Relaxed point defects in Zr7O11N2 (P1)

Each is one defect in a periodic cell, named by the atoms that it adds and removes. Nearby atoms may have rearranged, and its site needn't be the most stable one. Unless it was free, the lattice is the bulk crystal's, which may come from another functional.

O in place of one Zr atom (N8O45Zr27, charge +2), loosely relaxed in r2SCAN:
80
Lattice="5.6534 -1.7177 -7.5084 5.6559 -7.7041 0.0214 -10.5046 -7.7316 -0.0682" pbc="T T T"
Zr 3.228 -9.376 -7.459
Zr -4.702 -9.315 -7.465
Zr 0.596 -11.736 -7.262
O -0.506 -8.294 -7.154
O 4.461 -13.332 -6.956
O 7.569 -8.181 -6.958
O 6.899 -5.52 -6.986
Zr 2.774 -4.387 -6.877
O -3.221 -10.659 -6.771
O 4.643 -10.729 -6.725
O -3.253 -8.078 -6.611
O 4.858 -8.104 -6.576
O 1.982 -13.222 -6.416
Zr -1.824 -14.427 -6.291
O 4.712 -2.986 -6.303
Zr 0.494 -6.783 -6.197
O 4.467 -5.561 -6.246
O -0.208 -15.849 -6.077
O 2.219 -10.769 -6.081
Zr 6.444 -9.537 -6.052
Zr -1.774 -9.377 -5.709
O 2.269 -8.199 -5.688
O -0.23 -10.782 -5.523
Zr 3.711 -12.127 -5.356
Zr -4.186 -12.019 -5.375
O 2.086 -5.661 -5.341
O 2.324 -3.118 -5.309
O -0.253 -13.441 -5.06
Zr 1.312 -14.691 -4.889
Zr 3.817 -6.824 -4.819
O -2.698 -13.381 -4.685
O -0.248 -8.348 -4.606
O -0.354 -5.686 -4.611
Zr 1.28 -9.759 -4.549
Zr 3.854 -1.913 -4.527
O 5.602 -10.904 -4.36
O -2.613 -10.856 -4.309
O 7.813 -8.363 -4.348
O -2.702 -8.245 -4.128
O 4.949 -8.243 -3.866
O -2.818 -5.671 -3.914
O 5.488 -5.717 -3.906
O -5.134 -10.926 -3.823
O 3.064 -10.719 -3.663
Zr -1.204 -12.424 -3.513
N -5.309 -8.333 -3.47
Zr 1.344 -4.772 -3.52
Zr 6.835 -7.053 -3.105
Zr -1.178 -7.034 -3.072
O 3.154 -5.72 -3.075
O 0.627 -10.643 -2.796
Zr 4.889 -9.954 -2.779
Zr -3.691 -9.547 -2.79
O 0.914 -7.025 -2.823
O 3.019 -3.05 -2.773
O 0.552 -13.312 -2.545
N -2.059 -13.902 -2.157
Zr 4.547 -4.473 -2.231
Zr -3.469 -4.406 -2.202
N 0.47 -5.989 -1.996
O -1.773 -11.244 -1.863
N 3.006 -8.173 -1.893
O 0.633 -3.497 -1.917
O -1.412 -8.528 -1.691
O 0.654 -0.92 -1.665
Zr -5.851 -7.325 -1.644
O -4.258 -11.122 -1.439
O -4.668 -13.714 -1.343
O -2.235 -5.948 -1.298
O -1.812 -3.242 -1.197
N 3.611 -7.715 -1.073
N -4.102 -8.452 -0.988
Zr -0.233 -10.238 -0.853
Zr 2.249 -2.549 -0.884
O -6.713 -8.959 -0.708
Zr -2.857 -12.515 -0.643
Zr -0.375 -4.853 -0.488
N -6.676 -11.601 -0.348
N -4.321 -3.979 -0.321
O 1.346 -9.034 -0.131

O in place of one Zr atom (N8O45Zr27, charge +4, atomic moments summing to 1.5 μB), loosely relaxed in r2SCAN:
80
Lattice="5.6534 -1.7177 -7.5084 5.6559 -7.7041 0.0214 -10.5046 -7.7316 -0.0682" pbc="T T T"
Zr 3.2 -9.408 -7.512
Zr -4.694 -9.307 -7.468
Zr 0.585 -11.763 -7.232
O -0.563 -8.237 -7.153
O 7.209 -7.904 -7.122
O 6.907 -5.381 -6.971
Zr 2.824 -4.413 -6.929
O 4.479 -13.299 -6.844
O 4.663 -10.724 -6.825
O -3.216 -10.602 -6.743
O -3.294 -8.062 -6.627
O 1.897 -13.264 -6.472
O 4.769 -8.217 -6.462
O 4.462 -5.706 -6.368
Zr -1.842 -14.383 -6.302
O 4.72 -2.98 -6.271
O -0.267 -15.832 -6.099
O 2.268 -10.788 -6.063
Zr 6.42 -9.536 -6.063
Zr 0.471 -6.765 -6.141
Zr -1.764 -9.352 -5.748
O 2.216 -8.186 -5.693
O -0.203 -10.708 -5.541
O 2.104 -5.657 -5.368
Zr 3.837 -12.001 -5.301
Zr -4.146 -11.935 -5.309
O 2.332 -3.159 -5.268
O -0.301 -13.378 -5.13
Zr 1.273 -14.634 -4.926
Zr 3.8 -6.86 -4.832
O -2.723 -13.396 -4.675
O -0.255 -8.265 -4.582
Zr 1.294 -9.734 -4.545
O 7.752 -8.36 -4.54
Zr 3.897 -1.847 -4.53
O 5.56 -10.785 -4.447
O -0.262 -5.632 -4.414
O -2.596 -10.854 -4.265
O -2.755 -8.227 -4.194
O -2.829 -5.656 -3.972
O 5.444 -5.695 -3.952
O -5.161 -10.902 -3.787
O 4.919 -8.2 -3.759
Zr 1.562 -4.421 -3.751
O 3.09 -10.709 -3.664
Zr -1.21 -12.447 -3.484
N -5.329 -8.309 -3.473
Zr -1.381 -7.011 -3.184
Zr 6.807 -7.045 -3.168
O 3.071 -5.667 -3.077
O 0.661 -10.643 -2.789
O 2.948 -2.988 -2.801
Zr 4.877 -9.958 -2.705
Zr -3.675 -9.505 -2.734
O 0.574 -13.328 -2.584
O 1.18 -7.681 -2.43
N -2.076 -13.938 -2.182
Zr 4.556 -4.49 -2.219
Zr -3.448 -4.379 -2.202
N 0.592 -6.656 -2.059
O 0.556 -3.819 -1.98
O -1.707 -11.31 -1.804
O -1.628 -8.577 -1.8
N 3.266 -8.184 -1.73
O 0.679 -1.028 -1.651
Zr -5.893 -7.306 -1.636
O -4.662 -13.744 -1.401
O -4.238 -11.116 -1.449
O -1.986 -5.899 -1.392
O -1.907 -3.08 -1.23
Zr -0.198 -10.263 -0.866
N -4.166 -8.427 -0.947
N 3.609 -7.47 -0.941
Zr 2.225 -2.502 -0.897
O -6.75 -8.957 -0.689
Zr -2.859 -12.517 -0.612
N -6.697 -11.613 -0.379
Zr -0.102 -5.063 -0.298
N -4.322 -3.999 -0.334
O 1.392 -9.014 -0.079

O in place of one Zr atom (N8O45Zr27, charge -2, atomic moments summing to 1.5 μB), loosely relaxed in r2SCAN:
80
Lattice="5.6534 -1.7177 -7.5084 5.6559 -7.7041 0.0214 -10.5046 -7.7316 -0.0682" pbc="T T T"
Zr 0.604 -11.763 -7.204
O -0.49 -8.127 -7.186
Zr 3.02 -3.915 -7.191
O 6.961 -5.455 -6.982
O 4.46 -13.182 -6.908
O 7.198 -7.924 -6.911
O -3.425 -10.699 -6.695
O 4.67 -10.61 -6.719
O -3.22 -8.132 -6.698
O 4.625 -8.033 -6.692
O 1.811 -13.346 -6.476
O 4.49 -5.436 -6.272
O -0.252 -15.802 -6.19
Zr -1.872 -14.368 -6.191
Zr 0.588 -6.708 -6.244
O 2.271 -10.855 -6.026
O 4.661 -2.912 -6.009
Zr 6.376 -9.497 -5.932
O 2.146 -8.263 -5.949
Zr -1.755 -9.421 -5.801
O -0.181 -10.836 -5.466
Zr 6.057 -4.359 -5.344
O 2.266 -3.002 -5.35
Zr 3.887 -11.976 -5.205
Zr 1.332 -14.771 -5.048
Zr 3.865 -7.016 -5.039
O 2.149 -5.885 -5
O -0.326 -13.543 -4.908
O -2.824 -13.234 -4.645
O -0.271 -8.383 -4.567
O -0.385 -5.822 -4.642
Zr 1.293 -9.745 -4.504
O 8.024 -8.133 -4.431
Zr 3.88 -1.838 -4.38
O 5.508 -11.046 -4.328
O -2.412 -10.699 -4.215
O 5.335 -8.42 -4.195
O -2.774 -8.214 -4.236
O -2.871 -5.608 -3.977
O 5.214 -5.815 -3.868
O -5.012 -10.978 -3.739
O 3.05 -10.676 -3.578
Zr -1.166 -12.306 -3.483
N -5.252 -8.301 -3.465
Zr 1.18 -4.845 -3.458
N 2.94 -8.016 -3.231
Zr -1.34 -6.996 -3.107
Zr 6.838 -6.983 -3.138
O 1.772 -8.229 -2.859
O 0.549 -10.761 -2.83
Zr -3.62 -9.555 -2.778
O 3.266 -2.636 -2.607
Zr 4.841 -9.783 -2.547
O 2.857 -5.313 -2.461
O 0.501 -13.278 -2.342
N -2.066 -13.884 -2.183
Zr -5.962 -12.169 -2.188
Zr -3.463 -4.424 -2.161
N 0.148 -6.01 -2.128
O 0.733 -3.394 -1.911
O -1.727 -11.286 -1.775
O -1.577 -8.647 -1.793
O 0.975 -0.829 -1.773
Zr -5.903 -7.306 -1.65
O -2.55 -6.205 -1.462
O -4.684 -13.699 -1.373
O -4.188 -11.11 -1.398
O -1.71 -3.626 -1.274
N 4.091 -8.712 -0.969
Zr -8.225 -10.156 -0.872
N -4.225 -8.524 -0.95
Zr -0.203 -10.194 -0.813
Zr -2.838 -12.552 -0.606
Zr -0.12 -4.92 -0.472
O -6.837 -8.73 -0.348
N -4.227 -3.783 -0.25
N -6.632 -11.477 -0.218
O 1.302 -8.851 -0.183
Zr -2.547 -7.713 -0.028
Zr 5.586 -7.68 -0.003

O in place of one Zr atom (N8O45Zr27, charge -4), loosely relaxed in r2SCAN:
80
Lattice="5.6534 -1.7177 -7.5084 5.6559 -7.7041 0.0214 -10.5046 -7.7316 -0.0682" pbc="T T T"
Zr 3.216 -9.457 -7.527
Zr 0.539 -11.655 -7.207
O -0.431 -8.229 -7.125
O 7.663 -8.211 -7.103
Zr 2.987 -4.045 -7.088
O 4.462 -13.369 -6.896
O 6.818 -5.702 -6.929
O 4.835 -8.171 -6.667
O 4.658 -10.8 -6.637
O -3.138 -8.035 -6.638
O -3.193 -10.946 -6.53
O 1.928 -13.208 -6.356
O 4.326 -5.598 -6.402
Zr -1.84 -14.402 -6.164
Zr 0.528 -6.705 -6.158
O 2.243 -10.713 -6.065
O 2.197 -8.15 -6.137
O -0.287 -15.814 -5.991
O 4.588 -3.123 -5.948
Zr -1.856 -9.522 -5.81
Zr 6.381 -9.431 -5.75
O -0.179 -10.712 -5.513
Zr 3.542 -12.212 -5.384
Zr 5.943 -4.498 -5.404
O 2.176 -3.144 -5.423
Zr -4.374 -7.19 -5.093
Zr 3.727 -7.141 -4.97
O 2.106 -5.827 -4.95
O -0.287 -13.476 -4.943
O -2.848 -13.28 -4.584
O -0.406 -5.535 -4.566
O 7.894 -8.261 -4.519
O -0.095 -8.178 -4.478
Zr 3.912 -1.866 -4.479
Zr 1.457 -9.598 -4.442
O 5.681 -10.702 -4.158
O -2.736 -8.274 -4.223
O 5.364 -8.248 -4.235
O -2.284 -10.675 -4.083
O -2.911 -5.779 -3.89
O 5.06 -5.768 -3.911
O -4.926 -10.968 -3.721
O 3.065 -10.937 -3.715
Zr -1.23 -12.375 -3.484
N 2.775 -8.308 -3.456
Zr 1.26 -4.586 -3.511
N -5.272 -8.351 -3.426
Zr -1.262 -7.001 -3.147
Zr 6.734 -7.003 -2.979
O 0.665 -10.613 -2.761
Zr -3.596 -9.565 -2.75
O 3.08 -2.901 -2.801
Zr 4.617 -9.528 -2.692
O 0.497 -13.233 -2.345
O 2.862 -5.456 -2.338
N -2.02 -13.96 -2.167
Zr -5.931 -12.11 -2.202
Zr -3.473 -4.407 -2.204
N 0.384 -6.22 -2.141
O 0.979 -1.036 -1.957
O -1.536 -8.622 -1.779
O 0.668 -3.574 -1.79
O -1.73 -11.327 -1.743
O -4.507 -13.466 -1.566
Zr -5.865 -7.292 -1.609
Zr 2.26 -7.307 -1.548
O 4.368 -7.567 -1.383
O -2.262 -6.053 -1.364
O -1.771 -3.534 -1.374
O -4.228 -11.007 -1.309
N -4.147 -8.433 -0.959
N 3.81 -8.768 -0.925
Zr -0.224 -10.269 -0.783
Zr 2.127 -2.471 -0.79
Zr -2.889 -12.655 -0.633
O -6.819 -8.824 -0.551
Zr -0.403 -4.922 -0.633
O 1.184 -8.778 -0.364
N -6.681 -11.477 -0.222
N -4.247 -3.802 -0.211

O in place of one Zr atom (N8O45Zr27, charge -6), relaxed in r2SCAN:
80
Lattice="5.6534 -1.7177 -7.5084 5.6559 -7.7041 0.0214 -10.5046 -7.7316 -0.0682" pbc="T T T"
Zr 3.134 -9.432 -7.522
O 7.392 -8.024 -7.157
Zr 0.499 -11.683 -7.127
O -0.417 -8.202 -7.112
Zr 2.982 -3.998 -7.15
O 4.426 -13.362 -6.942
O 6.767 -5.539 -6.847
O 4.582 -10.792 -6.617
O 4.75 -8.172 -6.627
O -3.161 -7.993 -6.642
O -3.315 -10.806 -6.501
O 4.282 -5.588 -6.456
O 1.918 -13.17 -6.34
Zr -1.922 -14.323 -6.205
Zr 0.51 -6.678 -6.158
O 2.147 -8.138 -6.129
O -0.36 -15.764 -5.964
O 2.213 -10.677 -6.03
Zr -1.8 -9.481 -5.794
O 4.399 -3.099 -5.824
Zr 6.269 -9.429 -5.744
O 1.836 -3.321 -5.564
Zr 3.515 -12.203 -5.377
O -0.152 -10.752 -5.361
Zr 5.843 -4.428 -5.357
Zr -4.372 -7.173 -5.093
O -0.316 -13.431 -4.963
Zr 3.726 -7.079 -4.972
O 2.049 -5.9 -4.859
O 7.803 -8.328 -4.679
O -0.456 -5.499 -4.617
O -2.876 -13.319 -4.531
O -0.14 -8.17 -4.48
Zr 1.413 -9.588 -4.429
Zr -6.588 -9.473 -4.365
O -2.722 -8.271 -4.225
O -2.273 -10.673 -4.115
O 5.341 -8.122 -4.127
O 5.603 -10.622 -4.043
O 4.847 -5.591 -3.991
O -2.942 -5.768 -3.895
O -4.867 -10.893 -3.68
O 2.955 -10.938 -3.676
Zr 1.314 -4.442 -3.584
Zr -1.209 -12.324 -3.475
N -5.141 -8.29 -3.457
N 2.741 -8.288 -3.441
O 3.068 -3.326 -3.21
Zr -1.302 -6.951 -3.144
Zr 7.05 -7.313 -2.887
O 0.568 -10.63 -2.734
Zr -3.513 -9.594 -2.72
Zr 4.393 -9.463 -2.634
O -7.51 -8.658 -2.435
O 0.492 -13.286 -2.329
Zr -5.936 -12.187 -2.244
N 0.303 -6.185 -2.172
N -1.993 -13.784 -2.094
O 2.958 -5.634 -2.132
Zr -3.515 -4.435 -2.145
O -1.901 -11.17 -1.754
O -1.587 -8.576 -1.774
O -4.542 -13.631 -1.675
O 0.938 -3.67 -1.721
O 0.586 -1.068 -1.749
Zr -5.996 -7.397 -1.625
Zr 2.135 -7.329 -1.542
O -1.679 -3.517 -1.417
O -4.346 -11.09 -1.27
O -2.328 -6.041 -1.349
N 3.63 -8.61 -0.917
N -4.21 -8.512 -0.93
Zr -0.283 -10.249 -0.789
Zr -8.428 -9.971 -0.786
Zr -2.987 -12.63 -0.667
Zr -0.265 -4.915 -0.596
O 1.017 -8.7 -0.408
N -6.775 -11.39 -0.242
N -4.27 -3.774 -0.227
O -6.803 -8.745 -0.141

O in place of one Zr atom (N8O45Zr27, charge +3, atomic moments summing to 0.7 μB), loosely relaxed in r2SCAN:
80
Lattice="5.6534 -1.7177 -7.5084 5.6559 -7.7041 0.0214 -10.5046 -7.7316 -0.0682" pbc="T T T"
Zr 3.215 -9.397 -7.465
Zr -4.691 -9.309 -7.463
Zr 0.568 -11.748 -7.251
O -0.526 -8.291 -7.145
O 7.564 -8.153 -6.988
O 6.875 -5.479 -7.008
O 4.477 -13.359 -6.925
Zr 2.78 -4.427 -6.935
O -3.201 -10.642 -6.769
O 4.632 -10.759 -6.742
O -3.268 -8.062 -6.6
O 4.875 -8.147 -6.618
O 2.002 -13.207 -6.416
Zr -1.825 -14.412 -6.321
O 4.458 -5.596 -6.254
O 4.735 -2.974 -6.29
Zr 0.471 -6.774 -6.153
O -0.215 -15.835 -6.077
O 2.213 -10.767 -6.072
Zr 6.434 -9.512 -6.088
Zr -1.785 -9.359 -5.695
O 2.283 -8.191 -5.659
O -0.233 -10.74 -5.527
Zr 3.661 -12.162 -5.389
Zr -4.187 -11.994 -5.356
O 2.073 -5.654 -5.37
O 2.364 -3.177 -5.287
O -0.255 -13.394 -5.119
Zr 1.292 -14.665 -4.852
Zr 3.791 -6.806 -4.78
O -2.712 -13.407 -4.699
O -0.227 -8.295 -4.595
Zr 1.288 -9.749 -4.546
O -0.295 -5.62 -4.508
Zr 3.894 -1.856 -4.545
O 5.668 -10.728 -4.404
O 7.791 -8.393 -4.378
O -2.622 -10.872 -4.295
O -2.704 -8.251 -4.122
O -2.819 -5.694 -3.932
O 5.48 -5.696 -3.9
O -5.151 -10.911 -3.802
O 4.921 -8.197 -3.818
O 3.092 -10.754 -3.671
Zr 1.527 -4.398 -3.746
Zr -1.223 -12.446 -3.523
N -5.311 -8.323 -3.471
Zr 6.828 -7.061 -3.13
Zr -1.189 -7.035 -3.066
O 3.095 -5.678 -3.107
O 0.655 -10.624 -2.788
Zr 4.869 -9.942 -2.774
Zr -3.681 -9.538 -2.761
O 2.978 -3.027 -2.805
O 0.554 -13.337 -2.61
O 0.864 -7.282 -2.454
N -2.067 -13.919 -2.166
Zr 4.553 -4.485 -2.224
Zr -3.476 -4.428 -2.219
O 0.601 -3.614 -1.992
O -1.746 -11.28 -1.852
N 3.048 -8.213 -1.859
N 0.539 -6.137 -1.932
O -1.492 -8.563 -1.706
O 0.662 -0.97 -1.659
Zr -5.864 -7.319 -1.62
O -4.67 -13.727 -1.358
O -4.252 -11.134 -1.43
O -2.216 -5.958 -1.324
O -1.799 -3.257 -1.193
N 3.627 -7.689 -1.056
N -4.132 -8.456 -0.969
Zr -0.231 -10.249 -0.859
Zr 2.213 -2.531 -0.898
O -6.727 -8.979 -0.748
Zr -2.853 -12.533 -0.642
Zr -0.363 -4.861 -0.466
N -6.693 -11.595 -0.378
N -4.322 -4.006 -0.338
O 1.36 -9.053 -0.112

O in place of one Zr atom (N8O45Zr27, charge +1, atomic moments summing to 0.7 μB), loosely relaxed in r2SCAN:
80
Lattice="5.6534 -1.7177 -7.5084 5.6559 -7.7041 0.0214 -10.5046 -7.7316 -0.0682" pbc="T T T"
Zr -4.769 -9.354 -7.524
Zr 3.217 -9.379 -7.462
Zr 0.592 -11.735 -7.257
O -0.486 -8.29 -7.155
O 4.458 -13.329 -6.956
O 6.888 -5.492 -6.977
O 7.434 -8.1 -6.926
Zr 2.77 -4.356 -6.873
O -3.258 -10.654 -6.772
O 4.628 -10.73 -6.714
O -3.259 -8.081 -6.638
O 4.791 -8.125 -6.612
O 1.972 -13.218 -6.42
Zr -1.839 -14.441 -6.278
O 4.695 -3.009 -6.276
Zr 0.495 -6.77 -6.191
O 4.456 -5.577 -6.216
O -0.218 -15.865 -6.092
O 2.206 -10.755 -6.074
Zr 6.394 -9.52 -6.014
Zr -1.785 -9.379 -5.738
O 2.259 -8.184 -5.649
O -0.238 -10.789 -5.511
Zr -4.191 -12.014 -5.364
Zr 3.719 -12.103 -5.32
O 2.075 -5.627 -5.334
O 2.3 -3.079 -5.296
O -0.244 -13.464 -5.031
Zr 1.325 -14.717 -4.934
Zr 3.812 -6.818 -4.777
O -2.689 -13.358 -4.689
O -0.264 -8.352 -4.607
O -0.375 -5.683 -4.617
Zr 1.274 -9.751 -4.533
Zr 3.862 -1.916 -4.523
O 7.909 -8.302 -4.367
O 5.558 -10.914 -4.336
O -2.617 -10.848 -4.316
O -2.708 -8.256 -4.145
O 5.084 -8.261 -3.984
O -2.836 -5.686 -3.919
O 5.489 -5.71 -3.887
O -5.133 -10.925 -3.801
O 3.053 -10.752 -3.666
Zr -1.184 -12.405 -3.503
N -5.3 -8.33 -3.473
Zr 1.317 -4.748 -3.509
Zr -1.194 -7.032 -3.077
Zr 6.872 -7.041 -3.12
O 3.145 -5.706 -3.076
O 0.892 -6.993 -2.851
O 0.613 -10.648 -2.792
Zr -3.693 -9.554 -2.791
O 3.01 -3.057 -2.765
Zr 4.864 -9.887 -2.732
O 0.545 -13.294 -2.498
N -2.039 -13.875 -2.16
Zr 4.538 -4.486 -2.21
Zr -3.458 -4.41 -2.189
N 3.195 -8.37 -2.044
N 0.441 -5.978 -2.005
O -1.786 -11.22 -1.863
O 0.613 -3.475 -1.893
O -1.414 -8.523 -1.686
Zr -5.85 -7.323 -1.651
O 0.828 -0.907 -1.722
O -4.659 -13.718 -1.356
O -4.265 -11.125 -1.433
O -2.265 -5.971 -1.312
N 3.806 -7.887 -1.166
O -1.811 -3.295 -1.172
N -4.114 -8.464 -0.993
Zr 2.24 -2.538 -0.88
Zr -0.232 -10.232 -0.84
O -6.722 -8.943 -0.677
Zr -2.859 -12.514 -0.643
Zr -0.365 -4.864 -0.465
N -6.675 -11.602 -0.331
N -4.321 -3.959 -0.31
O 1.325 -9.014 -0.101

O in place of one Zr atom (N8O45Zr27, charge +5, atomic moments summing to 0.7 μB), loosely relaxed in r2SCAN:
80
Lattice="5.6534 -1.7177 -7.5084 5.6559 -7.7041 0.0214 -10.5046 -7.7316 -0.0682" pbc="T T T"
Zr 3.232 -9.408 -7.516
Zr -4.655 -9.29 -7.436
O 7.067 -7.86 -7.255
Zr 0.575 -11.796 -7.24
O -0.546 -8.229 -7.158
O 6.886 -5.347 -6.973
Zr 2.794 -4.384 -6.95
O 4.482 -13.261 -6.76
O 4.704 -10.69 -6.787
O -3.202 -10.617 -6.726
O -3.243 -8.085 -6.614
O 1.779 -13.344 -6.496
O 4.704 -8.133 -6.413
Zr -1.906 -14.389 -6.324
O 4.71 -2.95 -6.294
O 4.486 -5.583 -6.237
O -0.299 -15.814 -6.116
O 2.303 -10.842 -6.053
Zr 6.416 -9.47 -6.14
Zr 0.474 -6.776 -6.131
Zr -1.79 -9.344 -5.71
O 2.177 -8.191 -5.673
O -0.216 -10.701 -5.594
O 2.096 -5.615 -5.402
Zr -4.203 -11.953 -5.327
O 2.287 -3.102 -5.333
O -0.395 -13.34 -5.16
Zr 3.921 -11.931 -5.226
Zr 1.196 -14.515 -4.781
Zr 3.766 -6.861 -4.792
O -2.78 -13.386 -4.674
Zr 1.285 -9.781 -4.576
O -0.281 -8.279 -4.575
O 7.692 -8.316 -4.635
Zr 3.862 -1.826 -4.577
O 5.55 -10.732 -4.408
O -0.185 -5.652 -4.288
O -2.627 -10.835 -4.242
O -2.788 -8.199 -4.115
O -2.784 -5.612 -4.003
O 5.404 -5.702 -3.883
O -5.215 -10.908 -3.812
Zr 1.559 -4.347 -3.784
O 4.822 -8.178 -3.663
O 3.071 -10.664 -3.586
Zr -1.252 -12.42 -3.486
N -5.401 -8.323 -3.481
Zr -1.375 -7.039 -3.194
Zr 6.8 -7.036 -3.154
O 2.976 -5.682 -3.062
O 0.637 -13.423 -2.75
O 0.594 -10.739 -2.832
Zr -3.793 -9.553 -2.804
O 1.627 -8.145 -2.769
O 2.935 -2.971 -2.83
Zr 4.877 -9.939 -2.637
N 0.961 -7.283 -2.335
N -2.06 -13.93 -2.197
Zr 4.525 -4.505 -2.211
Zr -3.468 -4.393 -2.222
O 0.575 -3.861 -1.98
O -1.744 -11.304 -1.758
O -1.355 -8.507 -1.73
Zr -5.899 -7.305 -1.615
O 0.705 -1.026 -1.647
O -4.285 -11.133 -1.473
O -4.634 -13.741 -1.373
O -1.909 -5.929 -1.413
N 3.627 -8.102 -1.325
O -1.818 -3.233 -1.159
N -4.096 -8.43 -0.994
N 3.471 -7.058 -0.952
Zr -0.233 -10.28 -0.851
Zr 2.229 -2.499 -0.905
O -6.724 -8.967 -0.735
Zr -2.902 -12.532 -0.58
N -6.73 -11.617 -0.389
N -4.331 -4.027 -0.361
O 1.401 -9 -0.171
Zr -0.266 -4.892 -0.249

O in place of one Zr atom (N8O45Zr27, charge -1, atomic moments summing to 0.7 μB), relaxed in r2SCAN:
80
Lattice="5.6534 -1.7177 -7.5084 5.6559 -7.7041 0.0214 -10.5046 -7.7316 -0.0682" pbc="T T T"
Zr 0.612 -11.774 -7.221
O -0.512 -8.134 -7.176
Zr 3.062 -3.957 -7.189
O 7.216 -7.933 -6.996
O 6.979 -5.443 -6.968
O 4.443 -13.188 -6.911
O -3.405 -10.681 -6.716
O 4.686 -10.612 -6.723
O -3.228 -8.139 -6.703
O 4.668 -8.047 -6.66
O 1.794 -13.373 -6.502
O 4.51 -5.457 -6.269
O -0.269 -15.823 -6.192
Zr -1.858 -14.382 -6.233
Zr 0.577 -6.722 -6.24
O 2.273 -10.891 -6.052
Zr 6.427 -9.517 -5.958
O 2.176 -8.287 -5.956
O 4.682 -2.929 -6.018
Zr -1.766 -9.435 -5.814
O -0.191 -10.84 -5.471
Zr 6.122 -4.326 -5.316
O 2.286 -3.09 -5.341
Zr 3.914 -11.949 -5.208
Zr 1.334 -14.775 -5.067
Zr 3.871 -6.992 -5.041
O 2.131 -5.941 -4.98
O -0.323 -13.55 -4.947
O -2.808 -13.305 -4.65
Zr 1.311 -9.774 -4.551
O -0.375 -5.774 -4.647
O -0.202 -8.355 -4.525
O 7.88 -8.242 -4.496
Zr 3.863 -1.857 -4.396
O 5.544 -10.985 -4.333
O -2.482 -10.765 -4.261
O -2.754 -8.228 -4.248
O 5.121 -8.37 -4.053
O -2.862 -5.586 -3.987
O 5.253 -5.785 -3.886
O -5.035 -10.954 -3.736
O 3.081 -10.618 -3.597
Zr -1.21 -12.37 -3.506
N -5.271 -8.293 -3.479
Zr 1.21 -4.788 -3.498
N 2.352 -8.008 -3.231
Zr -1.347 -6.983 -3.118
Zr 6.81 -7.005 -3.139
O 0.642 -10.641 -2.779
Zr -3.638 -9.542 -2.788
O 2.899 -5.326 -2.553
O 3.246 -2.643 -2.623
Zr 4.89 -9.834 -2.511
O 0.492 -13.252 -2.377
N -2.072 -13.919 -2.196
Zr -5.945 -12.17 -2.203
O 1.864 -7.666 -2.231
N 0.183 -6.015 -2.159
Zr -3.462 -4.406 -2.165
O 0.763 -3.436 -1.891
O -1.675 -11.322 -1.803
O -1.569 -8.649 -1.8
O 0.975 -0.862 -1.776
Zr -5.888 -7.298 -1.656
O -2.531 -6.206 -1.468
O -4.692 -13.72 -1.388
O -4.153 -11.114 -1.414
O -1.695 -3.656 -1.282
N 4.071 -8.72 -0.992
N -4.217 -8.521 -0.964
Zr -8.21 -10.15 -0.876
Zr -0.205 -10.205 -0.818
Zr -2.815 -12.556 -0.602
Zr -0.069 -4.951 -0.453
O -6.811 -8.74 -0.362
N -6.623 -11.493 -0.244
N -4.222 -3.806 -0.238
O 1.323 -8.871 -0.146
Zr -2.529 -7.715 -0.044
Zr 5.575 -7.688 -0.02

O in place of one Zr atom (N8O45Zr27, charge -3, atomic moments summing to 0.8 μB), loosely relaxed in r2SCAN:
80
Lattice="5.6534 -1.7177 -7.5084 5.6559 -7.7041 0.0214 -10.5046 -7.7316 -0.0682" pbc="T T T"
Zr 3.227 -9.461 -7.52
Zr 0.542 -11.65 -7.201
O -0.426 -8.247 -7.108
O 7.675 -8.242 -7.096
Zr 2.941 -4.061 -7.095
O 6.806 -5.715 -6.96
O 4.462 -13.391 -6.898
O 4.69 -10.806 -6.658
O 4.846 -8.167 -6.673
O -3.143 -8.039 -6.642
O -3.214 -10.959 -6.549
O 1.922 -13.209 -6.37
O 4.301 -5.617 -6.389
Zr -1.828 -14.397 -6.17
O 2.261 -10.716 -6.063
O 2.215 -8.166 -6.094
Zr 0.521 -6.723 -6.137
O -0.29 -15.819 -5.996
O 4.564 -3.135 -5.981
Zr -1.868 -9.544 -5.829
Zr 6.392 -9.395 -5.747
O -0.168 -10.697 -5.511
Zr 3.545 -12.227 -5.398
Zr 5.931 -4.504 -5.415
O 2.153 -3.16 -5.435
Zr -4.366 -7.194 -5.092
O -0.289 -13.478 -4.949
Zr 3.722 -7.158 -4.939
O 2.102 -5.855 -4.908
O -2.857 -13.288 -4.602
O -0.404 -5.523 -4.554
O 7.892 -8.266 -4.526
Zr 3.917 -1.863 -4.494
Zr 1.476 -9.607 -4.422
O -0.056 -8.163 -4.44
O 5.701 -10.697 -4.18
O -2.717 -8.28 -4.228
O 5.368 -8.259 -4.231
O -2.301 -10.692 -4.101
O -2.924 -5.795 -3.901
O 5.055 -5.772 -3.907
O -4.947 -10.964 -3.743
O 3.098 -10.97 -3.721
Zr -1.234 -12.378 -3.487
Zr 1.293 -4.565 -3.52
N -5.272 -8.356 -3.428
N 2.812 -8.349 -3.358
Zr -1.263 -7.004 -3.154
Zr 6.743 -6.982 -2.992
O 0.667 -10.639 -2.77
Zr -3.593 -9.566 -2.758
O 3.038 -2.921 -2.823
Zr 4.724 -9.612 -2.711
O 0.487 -13.233 -2.336
O 2.853 -5.437 -2.323
N -2.022 -13.954 -2.169
Zr -5.923 -12.097 -2.206
Zr -3.483 -4.423 -2.22
N 0.382 -6.196 -2.116
O 0.963 -1.023 -1.971
O -1.527 -8.605 -1.775
O 0.578 -3.526 -1.812
O -1.744 -11.312 -1.749
O -4.513 -13.462 -1.567
Zr -5.867 -7.296 -1.604
Zr 2.17 -7.245 -1.557
O -2.256 -6.017 -1.36
O -4.244 -11 -1.323
O 4.336 -7.497 -1.333
O -1.846 -3.432 -1.344
N -4.141 -8.427 -0.956
N 4.009 -8.677 -0.851
Zr -0.226 -10.291 -0.79
Zr 2.123 -2.478 -0.798
Zr -2.896 -12.652 -0.634
O -6.834 -8.825 -0.551
Zr -0.463 -4.887 -0.626
O 1.263 -8.833 -0.446
N -6.689 -11.468 -0.228
N -4.253 -3.818 -0.184
